Relaxed structures: F-43m SiC(110) on F-43m AlSb(110)

2 cells of SiC(110) on 1 of AlSb(110), with [001] along [1-10]; the film is strained by +0.2% and +0.2% in the plane and +0.1% along its normal. The learned potential PET-MAD placed the film on the substrate, for up to three pairs of terminations. DFT then relaxed up to 6 Å on each side of the interface, with the rest of the substrate held and the rest of the film rigid, and the same atoms of each slab alone.

The interface (11 Al, 24 C, 11 Sb and 24 Si atoms), relaxed in r2SCAN+rVV10:
70
Lattice="4.3594 0 0 0 6.1652 0 0 0 53.76" pbc="T T F"
Sb 2.175 1.735 6.639
Al 4.353 0.486 7.449
Al 2.182 3.056 8.967
Sb 0.002 4.606 9.105
Sb 2.181 1.57 11.22
Al 4.359 0.02 11.265
Al 2.18 3.083 13.422
Sb 0 4.624 13.422
Al 0 0 15.602
Sb 2.18 1.541 15.602
Al 2.18 3.083 17.782
Sb 0 4.624 17.782
Al 0 0 19.961
Sb 2.18 1.541 19.961
Al 2.18 3.083 22.141
Sb 0 4.624 22.141
Sb 2.123 1.5 24.285
Al 4.302 6.159 24.319
Al 2.176 3.126 26.366
Sb 4.346 4.636 26.493
Sb 2.896 1.765 28.54
Al 3.108 5.274 28.807
C 4.31 2.596 30.196
Si 1.125 4.195 30.175
Si 1.039 1.077 30.298
C 0.015 5.678 30.283
C 2.168 1.051 31.804
Si 3.242 2.603 31.777
C 2.159 4.119 31.786
Si 3.26 5.667 31.796
Si 1.068 1.047 33.336
C 4.341 2.589 33.316
Si 1.068 4.129 33.322
C 4.339 5.671 33.338
C 2.16 1.048 34.869
Si 3.247 2.59 34.862
C 2.158 4.13 34.864
Si 3.247 5.671 34.87
Si 1.068 1.048 36.404
C 4.338 2.59 36.404
Si 1.068 4.131 36.404
C 4.338 5.672 36.404
C 2.158 1.048 37.943
Si 3.248 2.59 37.943
C 2.158 4.131 37.943
Si 3.248 5.672 37.943
Si 1.068 1.048 39.482
C 4.338 2.59 39.482
Si 1.068 4.131 39.482
C 4.338 5.672 39.482
C 2.158 1.048 41.021
Si 3.248 2.59 41.021
C 2.158 4.131 41.021
Si 3.248 5.672 41.021
Si 1.071 1.047 42.559
C 4.342 2.589 42.555
Si 1.071 4.13 42.559
C 4.342 5.671 42.555
C 2.155 1.047 44.099
Si 3.244 2.588 44.072
C 2.155 4.13 44.099
Si 3.244 5.671 44.072
C 0.006 2.588 45.643
C 0.006 5.671 45.643
Si 1.068 1.046 45.678
Si 1.068 4.129 45.678
Si 3.022 2.59 46.909
Si 3.022 5.672 46.909
C 2.2 1.047 47.145
C 2.2 4.129 47.145

The strained slab of F-43m SiC(110) alone (24 C and 24 Si atoms), relaxed in r2SCAN+rVV10:
48
Lattice="4.3594 0 0 0 6.1652 0 0 0 30.24" pbc="T T F"
C 4.35 2.568 6.673
C 4.35 5.651 6.673
Si 0.837 1.027 6.898
Si 0.837 4.109 6.899
Si 3.226 2.568 8.142
Si 3.226 5.65 8.142
C 2.162 1.026 8.182
C 2.162 4.109 8.182
Si 1.035 1.027 9.748
C 4.304 2.568 9.733
Si 1.035 4.109 9.748
C 4.305 5.651 9.733
C 2.137 1.026 11.274
Si 3.226 2.568 11.27
C 2.137 4.109 11.274
Si 3.227 5.651 11.27
Si 1.043 1.027 12.812
C 4.313 2.568 12.812
Si 1.043 4.109 12.812
C 4.313 5.651 12.812
C 2.133 1.027 14.351
Si 3.223 2.568 14.351
C 2.133 4.109 14.351
Si 3.223 5.651 14.351
Si 1.043 1.027 15.89
C 4.313 2.568 15.89
Si 1.043 4.109 15.89
C 4.313 5.651 15.89
C 2.133 1.027 17.429
Si 3.223 2.568 17.429
C 2.133 4.109 17.429
Si 3.223 5.651 17.429
Si 1.046 1.026 18.966
C 4.317 2.567 18.963
Si 1.046 4.108 18.966
C 4.317 5.65 18.963
C 2.13 1.026 20.507
Si 3.22 2.567 20.48
C 2.13 4.108 20.507
Si 3.22 5.649 20.48
Si 1.044 1.025 22.086
C 4.34 2.567 22.051
Si 1.044 4.107 22.086
C 4.34 5.649 22.051
Si 2.998 2.568 23.317
Si 2.998 5.651 23.317
C 2.175 1.025 23.552
C 2.175 4.108 23.552
